Relaxed crystal structures

Ca3Pt4Zn7 (C2/m), relaxed in r2SCAN:
{"group": "C2/m", "cell": {"a": 15.508, "b": 4.281, "c": 9.317, "beta": 124.93}, "sites": [["Ca", "2a", 0, 0, 0], ["Ca", "4i", 0.3017, 0, 0.297], ["Pt", "4i", 0.1161, 0, 0.8301], ["Pt", "4i", 0.3341, 0, 0.709], ["Zn", "2c", 0, 0, 0.5], ["Zn", "4i", 0.1443, 0, 0.419], ["Zn", "4i", 0.3212, 0, 0.9738], ["Zn", "4i", 0.4977, 0, 0.709]]}

La3Pt4In7 (C2/m), relaxed in r2SCAN:
{"group": "C2/m", "cell": {"a": 16.845, "b": 4.536, "c": 10.213, "beta": 123.75}, "sites": [["La", "2a", 0, 0, 0], ["La", "4i", 0.3077, 0, 0.2986], ["Pt", "4i", 0.1184, 0, 0.8434], ["Pt", "4i", 0.3384, 0, 0.7266], ["In", "2c", 0, 0, 0.5], ["In", "4i", 0.1621, 0, 0.4295], ["In", "4i", 0.3187, 0, 0.9722], ["In", "4i", 0.4943, 0, 0.7119]]}

Tb3Pt4Ga7 (C2/m), relaxed in r2SCAN:
{"group": "C2/m", "cell": {"a": 15.775, "b": 4.252, "c": 9.332, "beta": 125.39}, "sites": [["Tb", "2a", 0, 0, 0], ["Tb", "4i", 0.3079, 0, 0.3032], ["Pt", "4i", 0.1231, 0, 0.8505], ["Pt", "4i", 0.3433, 0, 0.7174], ["Ga", "2c", 0, 0, 0.5], ["Ga", "4i", 0.1545, 0, 0.4281], ["Ga", "4i", 0.3206, 0, 0.9654], ["Ga", "4i", 0.4991, 0, 0.2875]]}

Ca3Pt7Si4 (C2/m), relaxed in r2SCAN:
{"group": "C2/m", "cell": {"a": 15.352, "b": 4.008, "c": 9.449, "beta": 125.32}, "sites": [["Ca", "2a", 0, 0, 0], ["Ca", "4i", 0.3327, 0, 0.339], ["Pt", "2c", 0, 0, 0.5], ["Pt", "4i", 0.1688, 0, 0.4146], ["Pt", "4i", 0.3015, 0, 0.9475], ["Pt", "4i", 0.4957, 0, 0.7351], ["Si", "4i", 0.1124, 0, 0.8297], ["Si", "4i", 0.3327, 0, 0.7256]]}

Ho3Pt4Al7 (C2/m), relaxed in r2SCAN:
{"group": "C2/m", "cell": {"a": 15.532, "b": 4.225, "c": 9.414, "beta": 125.35}, "sites": [["Ho", "2a", 0, 0, 0], ["Ho", "4i", 0.3061, 0, 0.3024], ["Pt", "4i", 0.1164, 0, 0.8395], ["Pt", "4i", 0.3389, 0, 0.7202], ["Al", "2c", 0, 0, 0.5], ["Al", "4i", 0.1541, 0, 0.4217], ["Al", "4i", 0.3179, 0, 0.9745], ["Al", "4i", 0.4954, 0, 0.7051]]}
